Relaxed structures from a DFT study of an O vacancy near the interface of orthorhombic Hf0.5Zr0.5O2(100) on amorphous SiO2

They can include metastable forms and reference structures, such as a clean host or a free molecule. Learned potentials proposed many of the starting structures, and made any amorphous part.

A periodic cell (Hf25O173Si37Zr25, charge +1, net moment 1 μB), relaxed in r2SCAN:
260
Lattice="11.3069 0 0 0.0483 11.343 0 0 0 25.8547" pbc="T T T"
O 2.877 6.034 0.035
O 9.71 7.983 0.013
O 11.225 10.253 0.092
O 6.732 1.089 0.191
O 0.404 6.809 0.231
O 4.985 7.673 0.226
O 9.316 1.89 0.3
O 7.3 8.856 0.264
O 4.863 4.112 0.405
O 2.489 10.954 0.391
Zr 2.433 1.859 0.943
Zr 9.136 4.138 0.946
Hf 1.131 5.021 0.949
Hf 3.594 9.316 1.048
Zr 4.628 5.86 1.243
Zr 11.306 8.57 1.222
Zr 6.84 10.703 1.28
Hf 5.91 2.787 1.373
Hf 8.23 7.386 1.388
Hf 10.471 0.602 1.452
O 4.252 1.597 1.793
O 10.943 3.719 1.832
O 6.59 6.174 1.839
O 8.802 10.746 1.761
O 1.901 8.454 1.851
O 7.69 3.321 2.439
O 5.318 10.085 2.401
O 0.941 1.08 2.479
O 2.034 3.389 2.462
O 3.143 5.575 2.569
O 8.898 5.606 2.581
O 9.892 7.924 2.567
O 4.185 7.894 2.653
O 11.037 10.226 2.714
O 6.484 1.022 2.761
O 0.679 6.188 2.898
O 5.277 4.038 3.013
O 7.481 8.665 2.974
O 9.794 1.629 3.118
O 3.018 10.717 3.063
Zr 4.598 0.509 3.634
Zr 0.264 2.846 3.617
Zr 7.058 5.112 3.642
Zr 2.435 7.339 3.604
Zr 9.265 9.692 3.732
Hf 7.952 1.813 4.024
Hf 3.422 4.08 3.991
Hf 10.3 6.304 4.018
Hf 5.655 8.588 3.965
Hf 1.259 10.883 3.997
O 3.5 1.99 4.48
O 10.343 4.245 4.523
O 5.822 6.527 4.469
O 1.247 8.785 4.496
O 8.094 11.099 4.54
O 5.073 10.332 5.048
O 0.51 1.28 5.064
O 7.298 3.552 5.065
O 2.764 5.807 5.081
O 9.577 8.085 5.071
O 1.68 3.553 5.241
O 8.47 5.826 5.224
O 6.178 1.29 5.347
O 3.943 8.079 5.268
O 10.719 10.375 5.295
O 4.68 4.244 5.718
O 0.194 6.514 5.717
O 6.968 8.803 5.69
O 2.475 11.075 5.747
O 9.172 2.006 5.774
Zr 2.312 1.8 6.298
Zr 9.112 4.075 6.299
Zr 4.582 6.331 6.273
Zr 0.083 8.623 6.279
Zr 6.858 10.886 6.301
Hf 10.375 0.624 6.627
Hf 1.363 5.124 6.649
Hf 8.128 7.417 6.598
Hf 3.656 9.667 6.627
Hf 5.854 2.873 6.662
O 6.438 6.218 7.113
O 1.935 8.535 7.135
O 4.133 1.732 7.225
O 10.954 3.96 7.184
O 8.69 10.822 7.189
O 0.835 1.123 7.656
O 7.626 3.42 7.723
O 3.141 5.646 7.675
O 9.899 7.945 7.666
O 5.411 10.22 7.693
O 8.794 5.676 7.86
O 4.286 7.967 7.883
O 11.051 10.206 7.854
O 6.523 1.144 7.985
O 1.994 3.383 7.958
O 9.773 1.741 8.449
O 5.243 3.949 8.429
O 0.752 6.256 8.351
O 7.522 8.542 8.352
O 3.062 10.795 8.407
Zr 6.953 5.209 8.915
Zr 2.507 7.408 8.875
Zr 9.226 9.727 8.904
Zr 4.742 0.615 8.987
Zr 0.183 2.876 8.97
Hf 10.216 6.425 9.198
Hf 1.213 10.843 9.175
Hf 7.928 1.907 9.338
Hf 5.713 8.685 9.304
Hf 3.435 4.013 9.35
O 5.695 6.596 9.691
O 1.239 8.771 9.675
O 10.343 4.36 9.861
O 3.515 1.936 10.041
O 8.251 11.248 9.959
O 0.584 1.214 10.216
O 2.741 5.793 10.249
O 9.624 8.153 10.287
O 5.124 10.425 10.316
O 7.309 3.681 10.403
O 8.428 5.971 10.427
O 10.714 10.379 10.395
O 6.183 1.427 10.626
O 3.883 8.179 10.58
O 1.611 3.516 10.655
O 0.059 6.57 11.029
O 7.032 8.912 10.976
O 4.682 4.275 11.053
O 2.236 10.833 11.148
O 9.144 2.177 11.165
Zr 9.039 4.255 11.508
Zr 4.482 6.368 11.455
Zr 0.192 8.676 11.461
Zr 2.166 1.553 11.584
Hf 10.046 0.437 11.703
Zr 6.794 10.935 11.678
Hf 1.219 5.216 11.83
Hf 8.281 7.544 11.875
Hf 5.909 2.99 12.085
O 6.428 6.375 12.153
Hf 3.438 9.528 12.234
O 1.856 8.307 12.409
O 10.867 3.959 12.529
O 8.539 11.017 12.594
O 0.212 1.475 12.805
O 2.998 5.747 12.807
O 3.51 0.884 12.968
O 8.792 5.779 13.029
O 9.992 8.135 12.986
O 11.054 10.324 12.977
O 6.125 1.214 13.143
O 5.244 10.319 13.092
O 7.445 3.772 13.198
O 4.637 7.698 13.195
O 1.906 3.207 13.304
Si 0.248 2.907 13.569
O 4.544 3.344 13.556
Si 6.132 7.216 13.578
O 7.336 8.251 13.582
Si 4.845 0.425 13.793
O 0.798 5.781 13.793
Si 10.331 9.332 14.014
Si 7.786 5.098 14.135
O 2.91 9.844 14.226
Si 2.295 5.995 14.295
Si 3.195 3.408 14.396
O 6.478 5.979 14.615
O 2.582 7.319 15.142
O 0.375 9.013 15.054
O 2.92 4.793 15.177
Si 2.159 8.845 15.17
O 9.228 9.638 15.152
O 4.814 0.558 15.423
O 2.924 2.246 15.482
O 8.633 4.821 15.482
O 0.531 0.051 16.238
O 9.347 7.263 16.248
Si 4.164 1.728 16.374
O 5.163 3.016 16.504
Si 9.375 5.686 16.641
Si 9.076 8.828 16.574
Si 0.448 9.827 16.598
O 9.736 1.369 16.81
O 1.954 9.26 16.761
O 10.839 5.029 16.871
Si 11.304 1.214 17.228
O 0.678 2.682 17.178
O 7.593 2.887 17.339
O 7.688 9.112 17.363
O 10.425 9.376 17.39
Si 6.132 3.448 17.723
O 3.699 1.349 17.889
Si 8.836 2.096 17.952
Si 11.192 3.879 17.971
O 6.194 5.035 18.048
O 8.713 5.547 18.094
O 9.877 3.154 18.629
O 0.211 0.64 18.717
Si 6.974 8.853 18.845
O 8.31 0.933 18.916
Si 7.369 5.739 18.947
O 5.611 2.683 19.046
O 0.749 4.487 19.164
O 7.247 7.313 19.173
O 5.377 9.01 19.17
Si 4.271 1.834 19.357
O 1.322 7.036 19.574
O 0.926 9.667 19.659
O 7.678 9.884 19.849
Si 0.201 11.058 20.032
Si 8.487 11.238 20.139
O 4.702 0.527 20.172
Si 1.209 5.563 20.257
O 3.299 2.69 20.35
O 7.486 5.026 20.381
Si 1.539 8.393 20.44
O 9.989 10.776 20.424
O 3.116 8.686 20.59
Si 4.719 8.782 20.665
O 2.656 5.161 20.827
O 0.856 0.477 21.241
O 5.083 4.373 21.188
O 7.887 0.67 21.409
Si 3.554 3.954 21.382
O 5.319 7.447 21.355
O 0.21 5.668 21.533
Si 6.601 4.579 21.66
O 5.119 9.945 21.728
Si 4.664 0.156 21.755
O 0.745 8.192 21.855
O 7.229 3.19 22.172
O 3.204 0.373 22.342
Si 7.186 1.615 22.477
Si 1.652 0.651 22.615
O 5.664 1.091 22.618
Si 0.391 6.813 22.686
O 6.564 5.718 22.818
Si 5.561 6.996 22.895
O 3.311 3.727 22.978
O 1.385 2.134 23.197
O 1.658 6.523 23.627
O 4.171 6.688 23.64
O 10.392 6.794 23.636
O 1.225 10.904 23.722
O 8.065 1.417 23.821
O 6.272 8.186 23.762
Si 2.512 2.887 24.125
Si 2.867 7.03 24.579
O 3.339 1.784 24.954
O 2.759 8.548 25.127
Si 10.217 6.459 25.234
Si 5.931 8.686 25.244
Si 7.93 1.923 25.318
Si 1.159 11.092 25.305
O 1.875 3.614 25.488
O 10.711 4.823 25.523
O 5.261 10.119 25.613
O 7.442 3.427 25.664
O 0.601 1.222 25.807
O 8.659 5.906 25.796

A periodic cell (Hf25O173Si37Zr25, charge +2), relaxed in HSE06:
260
Lattice="11.3069 0 0 0.0483 11.343 0 0 0 25.8547" pbc="T T T"
O 9.723 7.979 0.011
O 2.887 6.028 0.061
O 11.252 10.242 0.075
O 6.762 1.091 0.16
O 0.402 6.798 0.237
O 4.995 7.669 0.222
O 9.337 1.897 0.264
O 7.309 8.847 0.253
O 4.901 4.138 0.405
O 2.509 10.953 0.371
Zr 2.443 1.845 0.922
Zr 9.154 4.131 0.92
Hf 1.125 5.006 0.917
Hf 3.61 9.307 1.025
Zr 4.648 5.865 1.238
Zr 11.333 8.565 1.194
Zr 6.863 10.703 1.23
Hf 5.935 2.793 1.345
Hf 10.487 0.591 1.4
Hf 8.255 7.383 1.376
O 8.813 10.741 1.733
O 4.263 1.622 1.777
O 10.958 3.727 1.817
O 6.6 6.188 1.848
O 1.909 8.476 1.87
O 0.957 1.075 2.427
O 7.714 3.335 2.412
O 5.364 10.088 2.375
O 2.044 3.386 2.492
O 9.93 7.925 2.547
O 3.216 5.571 2.613
O 8.92 5.61 2.566
O 4.194 7.905 2.643
O 6.504 1.026 2.718
O 11.051 10.219 2.679
O 0.733 6.197 2.891
O 5.317 4.023 3.022
O 7.524 8.656 2.964
O 3.061 10.744 3.024
O 9.827 1.642 3.06
Zr 4.633 0.514 3.575
Zr 0.28 2.836 3.575
Zr 7.077 5.12 3.611
Zr 2.459 7.316 3.583
Zr 9.286 9.683 3.69
Hf 5.684 8.588 3.927
Hf 1.291 10.86 3.926
Hf 7.982 1.821 3.969
Hf 3.459 4.074 4.011
Hf 10.341 6.311 3.992
O 3.573 1.984 4.491
O 10.413 4.266 4.491
O 5.862 6.534 4.473
O 1.318 8.78 4.501
O 8.14 11.114 4.494
O 0.568 1.258 4.977
O 7.335 3.566 5.037
O 9.625 8.088 5.048
O 5.104 10.346 5.002
O 2.796 5.813 5.12
O 8.506 5.834 5.186
O 10.773 10.337 5.234
O 6.219 1.304 5.328
O 1.76 3.523 5.332
O 4.003 8.086 5.264
O 6.999 8.827 5.645
O 9.24 2.054 5.654
O 4.74 4.287 5.726
O 0.232 6.519 5.721
O 2.521 11.083 5.706
Zr 2.365 1.739 6.249
Zr 9.156 4.099 6.218
Zr 0.146 8.618 6.249
Zr 6.882 10.878 6.235
Zr 4.633 6.346 6.251
Hf 10.411 0.621 6.48
Hf 5.923 2.899 6.62
Hf 8.18 7.451 6.555
Hf 3.7 9.669 6.584
Hf 1.398 5.124 6.705
O 10.967 3.981 7.135
O 6.487 6.263 7.123
O 1.992 8.581 7.139
O 8.713 10.83 7.082
O 4.109 1.918 7.297
O 0.829 1.202 7.559
O 9.94 8.02 7.634
O 5.418 10.277 7.644
O 7.697 3.457 7.688
O 3.228 5.669 7.73
O 8.858 5.739 7.805
O 11.099 10.284 7.815
O 6.497 1.2 7.941
O 4.307 8.005 7.878
O 9.74 1.677 8.193
O 1.892 3.562 8.284
O 0.823 6.375 8.321
O 7.568 8.602 8.286
O 5.382 4.006 8.446
O 3.09 10.947 8.38
Zr 9.278 9.83 8.819
Zr 11.285 2.816 8.891
Zr 7.081 5.269 8.877
Zr 2.526 7.474 8.882
Zr 4.749 0.682 8.964
Hf 1.243 10.982 9.146
Hf 7.973 1.886 9.237
Hf 10.281 6.546 9.154
Hf 5.76 8.708 9.234
Hf 3.591 4.101 9.278
O 1.223 8.871 9.598
O 10.48 4.509 9.747
O 5.763 6.612 9.678
O 8.199 11.232 9.816
O 1.014 1.497 10.103
O 3.653 2.099 10.184
O 5.18 10.47 10.237
O 9.677 8.359 10.27
O 7.528 3.661 10.402
O 2.749 5.767 10.368
O 8.54 6.021 10.367
O 10.735 10.697 10.405
O 6.325 1.421 10.635
O 9.638 2.236 10.594
O 3.921 8.198 10.56
O 7.116 8.911 10.883
O 11.326 6.798 10.968
O 4.774 4.388 11.097
O 2.105 10.692 11.186
Zr 9.326 4.215 11.421
Zr 0.219 8.933 11.374
Zr 4.604 6.463 11.461
Zr 6.865 10.811 11.542
Zr 2.342 1.424 11.724
Hf 8.446 7.536 11.822
Hf 10.067 0.677 11.866
Hf 6.015 3.067 11.872
O 0.222 4.206 12.119
Hf 1.376 5.936 12.068
O 6.535 6.528 12.125
O 1.848 8.141 12.28
Hf 3.441 9.517 12.403
O 8.349 0.161 12.552
O 0.455 1.579 12.659
O 8.875 5.722 12.95
O 3.299 5.847 13.041
O 10.16 8.137 12.954
O 10.979 10.403 13.046
O 3.325 0.264 13.082
O 2.653 2.943 13.054
O 9.658 2.869 13.073
O 4.797 7.928 13.11
O 5.495 10.513 13.088
O 5.385 1.803 13.225
Si 11.243 3.03 13.242
O 7.124 3.956 13.237
O 7.509 8.438 13.429
Si 6.286 7.429 13.514
Si 4.776 0.459 13.841
O 1.041 6.033 14.01
Si 7.784 5.172 14.083
Si 10.443 9.272 14.069
O 2.956 9.505 14.351
Si 2.563 5.899 14.523
Si 2.279 3.148 14.63
O 6.619 6.251 14.59
O 0.646 3.234 14.652
O 0.466 8.921 15.119
O 9.309 9.564 15.169
O 2.886 4.514 15.253
O 8.598 4.842 15.434
Si 2.239 8.615 15.412
O 4.802 0.476 15.466
O 2.849 7.143 15.503
O 2.78 1.957 15.559
O 9.379 7.216 16.265
O 0.609 11.324 16.299
Si 4.115 1.643 16.402
O 5.075 2.953 16.479
Si 9.351 5.633 16.633
Si 9.102 8.77 16.599
Si 0.467 9.77 16.669
O 9.742 1.315 16.783
O 10.79 4.937 16.881
O 1.943 9.151 16.925
Si 11.288 1.155 17.265
O 0.67 2.614 17.314
O 7.534 2.765 17.274
O 7.704 9.068 17.358
O 10.435 9.315 17.426
Si 6.092 3.373 17.668
O 3.701 1.264 17.927
Si 8.789 2.004 17.907
Si 11.112 3.813 18.015
O 6.173 4.962 17.975
O 8.672 5.497 18.073
O 9.781 3.08 18.621
O 0.125 0.551 18.742
Si 6.963 8.807 18.834
O 8.296 0.815 18.859
Si 7.315 5.679 18.902
O 5.589 2.659 19.021
O 7.165 7.251 19.111
O 0.617 4.46 19.218
O 5.374 9.011 19.167
Si 4.274 1.794 19.371
O 1.274 6.996 19.591
O 0.876 9.621 19.702
O 7.696 9.797 19.857
Si 0.154 11.009 20.076
Si 8.46 11.182 20.133
O 4.747 0.521 20.209
O 3.289 2.647 20.348
O 7.429 4.988 20.344
Si 1.149 5.527 20.275
Si 1.526 8.351 20.446
O 3.103 8.648 20.536
O 9.951 10.752 20.511
Si 4.699 8.764 20.649
O 2.603 5.105 20.802
O 0.846 0.456 21.242
O 5.039 4.365 21.176
O 7.822 0.664 21.354
Si 3.52 3.921 21.363
O 5.295 7.434 21.351
Si 6.559 4.556 21.634
O 0.191 5.644 21.577
O 5.068 9.911 21.738
Si 4.664 0.132 21.779
O 0.783 8.157 21.885
O 7.17 3.165 22.155
O 3.2 0.387 22.338
Si 7.167 1.592 22.459
Si 1.648 0.635 22.604
O 5.67 1.028 22.673
Si 0.4 6.793 22.708
O 6.541 5.695 22.792
Si 5.552 6.979 22.882
O 3.282 3.704 22.963
O 1.367 2.107 23.206
O 10.395 6.801 23.646
O 1.654 6.491 23.666
O 4.171 6.685 23.652
O 1.244 10.875 23.706
O 8.089 1.423 23.782
O 6.279 8.157 23.754
Si 2.499 2.866 24.111
Si 2.872 7.012 24.591
O 3.337 1.781 24.952
O 2.754 8.526 25.145
Si 10.222 6.457 25.23
Si 5.945 8.669 25.227
Si 7.954 1.926 25.277
Si 1.184 11.08 25.28
O 1.881 3.593 25.489
O 10.718 4.82 25.509
O 7.468 3.424 25.648
O 5.28 10.103 25.597
O 0.62 1.206 25.779
O 8.676 5.899 25.799

A periodic cell (Hf25O173Si37Zr25, charge +1, net moment 1 μB), relaxed in HSE06:
260
Lattice="11.3069 0 0 0.0483 11.343 0 0 0 25.8547" pbc="T T T"
O 2.888 6.031 0.048
O 9.719 7.977 0.04
O 11.244 10.237 0.124
O 6.749 1.089 0.221
O 5 7.671 0.245
O 9.326 1.898 0.308
O 0.411 6.813 0.252
O 7.308 8.865 0.275
O 4.893 4.139 0.418
O 2.5 10.96 0.408
Zr 2.426 1.852 0.957
Zr 9.142 4.143 0.965
Hf 1.139 5.024 0.971
Hf 3.601 9.314 1.061
Zr 11.309 8.557 1.25
Zr 4.634 5.864 1.259
Zr 6.842 10.7 1.301
Hf 5.914 2.797 1.387
Hf 8.228 7.389 1.403
Hf 10.469 0.595 1.464
O 4.242 1.628 1.815
O 8.794 10.759 1.785
O 10.938 3.75 1.865
O 6.585 6.191 1.87
O 1.899 8.476 1.875
O 5.316 10.095 2.413
O 0.932 1.086 2.488
O 7.687 3.332 2.453
O 2.022 3.385 2.474
O 3.134 5.579 2.568
O 8.887 5.612 2.598
O 9.884 7.932 2.583
O 4.177 7.899 2.667
O 11.026 10.225 2.73
O 6.475 1.026 2.774
O 0.682 6.225 2.908
O 5.28 4.065 3.017
O 7.482 8.694 2.975
O 9.799 1.646 3.121
O 3.021 10.748 3.075
Zr 4.592 0.515 3.638
Zr 0.256 2.845 3.625
Zr 2.431 7.341 3.609
Zr 7.054 5.118 3.652
Zr 9.26 9.694 3.742
Hf 7.952 1.817 4.033
Hf 3.421 4.082 3.995
Hf 10.297 6.308 4.029
Hf 5.655 8.594 3.974
Hf 1.258 10.885 4.006
O 3.522 2.001 4.501
O 10.362 4.257 4.542
O 5.84 6.54 4.487
O 1.266 8.794 4.514
O 8.114 11.11 4.558
O 5.078 10.344 5.049
O 0.517 1.284 5.064
O 7.305 3.561 5.067
O 2.769 5.813 5.076
O 9.581 8.092 5.077
O 1.686 3.551 5.244
O 8.477 5.826 5.232
O 3.955 8.08 5.278
O 10.726 10.373 5.301
O 6.197 1.292 5.36
O 4.689 4.265 5.715
O 0.202 6.536 5.717
O 6.981 8.825 5.686
O 2.483 11.095 5.747
O 9.185 2.027 5.771
Zr 2.313 1.802 6.296
Zr 9.113 4.079 6.3
Zr 4.583 6.333 6.273
Zr 0.084 8.626 6.28
Zr 6.861 10.889 6.301
Hf 10.373 0.628 6.628
Hf 1.36 5.129 6.646
Hf 8.126 7.424 6.6
Hf 3.654 9.674 6.627
Hf 5.852 2.879 6.662
O 6.43 6.243 7.123
O 1.926 8.561 7.147
O 4.126 1.759 7.235
O 10.946 3.985 7.194
O 8.683 10.844 7.204
O 0.832 1.135 7.645
O 7.624 3.432 7.717
O 3.135 5.664 7.662
O 9.898 7.957 7.664
O 5.409 10.232 7.68
O 8.781 5.687 7.858
O 4.273 7.98 7.889
O 11.043 10.215 7.853
O 6.512 1.155 7.988
O 1.985 3.395 7.952
O 0.756 6.276 8.341
O 7.529 8.568 8.345
O 9.78 1.763 8.44
O 5.248 3.975 8.419
O 3.069 10.819 8.398
Zr 6.949 5.215 8.907
Zr 2.5 7.414 8.868
Zr 9.232 9.732 8.897
Zr 4.738 0.62 8.977
Zr 0.183 2.88 8.959
Hf 10.216 6.425 9.192
Hf 1.217 10.843 9.17
Hf 7.93 1.912 9.332
Hf 3.437 4.011 9.343
Hf 5.716 8.692 9.295
O 5.708 6.608 9.69
O 1.25 8.778 9.684
O 10.357 4.368 9.863
O 3.531 1.944 10.044
O 8.288 11.262 9.972
O 0.596 1.22 10.192
O 2.751 5.799 10.231
O 9.621 8.157 10.277
O 5.146 10.438 10.288
O 7.315 3.691 10.388
O 8.434 5.968 10.418
O 10.722 10.376 10.386
O 6.198 1.429 10.618
O 1.619 3.516 10.638
O 3.886 8.181 10.578
O 4.688 4.292 11.038
O 0.066 6.584 11.012
O 7.037 8.931 10.967
O 9.145 2.195 11.149
O 2.252 10.851 11.132
Zr 4.484 6.373 11.436
Zr 0.175 8.676 11.448
Zr 9.037 4.257 11.494
Zr 2.161 1.554 11.566
Hf 10.017 0.436 11.681
Zr 6.782 10.944 11.669
Hf 1.214 5.215 11.809
Hf 8.269 7.545 11.861
Hf 5.906 2.995 12.07
O 6.422 6.38 12.14
Hf 3.421 9.521 12.228
O 1.827 8.332 12.407
O 10.862 3.962 12.511
O 8.51 11.05 12.592
O 0.208 1.479 12.768
O 2.99 5.762 12.778
O 3.486 0.903 12.965
O 8.785 5.777 13.01
O 9.983 8.138 12.973
O 11.016 10.329 12.959
O 6.102 1.22 13.123
O 5.223 10.338 13.064
O 7.443 3.778 13.178
O 4.633 7.694 13.175
O 1.901 3.206 13.286
Si 0.245 2.904 13.539
O 4.535 3.348 13.533
Si 6.126 7.216 13.562
O 7.325 8.249 13.566
Si 4.822 0.438 13.776
O 0.798 5.771 13.767
Si 10.315 9.333 14.004
Si 7.781 5.103 14.116
O 2.913 9.839 14.221
Si 2.291 5.998 14.267
Si 3.191 3.413 14.375
O 6.472 5.98 14.594
O 0.368 9.037 15.036
O 2.923 4.801 15.145
O 2.557 7.319 15.121
Si 2.148 8.846 15.155
O 9.219 9.621 15.15
O 4.798 0.567 15.405
O 2.922 2.266 15.475
O 8.619 4.831 15.467
O 0.522 0.056 16.272
O 9.34 7.255 16.259
Si 4.157 1.734 16.362
O 5.166 3.011 16.497
Si 9.355 5.678 16.641
Si 9.073 8.818 16.576
Si 0.44 9.827 16.587
O 1.942 9.254 16.743
O 9.722 1.35 16.853
O 10.811 5.012 16.879
O 0.656 2.677 17.209
Si 11.29 1.209 17.268
O 7.583 2.876 17.356
O 7.691 9.106 17.372
O 10.425 9.365 17.379
Si 6.121 3.443 17.723
O 3.69 1.355 17.875
Si 8.819 2.089 17.981
Si 11.166 3.876 17.99
O 6.178 5.03 18.046
O 8.688 5.538 18.089
O 9.856 3.15 18.651
O 0.208 0.64 18.754
Si 7.348 5.734 18.947
Si 6.969 8.848 18.85
O 8.289 0.941 18.956
O 5.587 2.688 19.041
O 0.713 4.497 19.181
O 7.234 7.308 19.172
O 5.374 9.005 19.176
Si 4.25 1.838 19.347
O 1.304 7.032 19.594
O 0.922 9.665 19.689
O 7.666 9.882 19.855
Si 0.189 11.049 20.059
O 4.671 0.533 20.166
Si 8.476 11.23 20.162
O 3.283 2.693 20.343
Si 1.192 5.561 20.274
O 7.456 5.024 20.38
O 9.975 10.757 20.43
Si 1.533 8.386 20.456
O 3.112 8.668 20.585
Si 4.71 8.782 20.667
O 2.641 5.149 20.828
O 5.064 4.358 21.218
O 0.823 0.463 21.281
O 7.895 0.651 21.446
Si 3.533 3.943 21.389
O 5.316 7.461 21.374
O 0.21 5.668 21.562
Si 4.643 0.166 21.747
Si 6.585 4.575 21.666
O 5.091 9.956 21.722
O 0.749 8.187 21.873
O 7.223 3.186 22.166
O 3.188 0.39 22.344
Si 7.178 1.614 22.485
Si 1.638 0.642 22.641
O 5.654 1.094 22.601
Si 0.396 6.814 22.709
O 6.557 5.719 22.818
Si 5.562 7.002 22.908
O 3.271 3.709 22.979
O 1.36 2.117 23.232
O 1.666 6.537 23.647
O 4.178 6.694 23.657
O 10.402 6.793 23.663
O 1.237 10.888 23.748
O 8.042 1.429 23.838
O 6.274 8.186 23.779
Si 2.491 2.879 24.144
Si 2.877 7.031 24.599
O 3.327 1.789 24.977
O 2.776 8.544 25.151
Si 7.935 1.927 25.338
Si 10.226 6.459 25.26
Si 5.939 8.686 25.261
Si 1.168 11.081 25.328
O 1.867 3.605 25.513
O 10.713 4.829 25.553
O 5.272 10.115 25.638
O 7.453 3.428 25.691
O 0.603 1.207 25.827
O 8.669 5.905 25.825
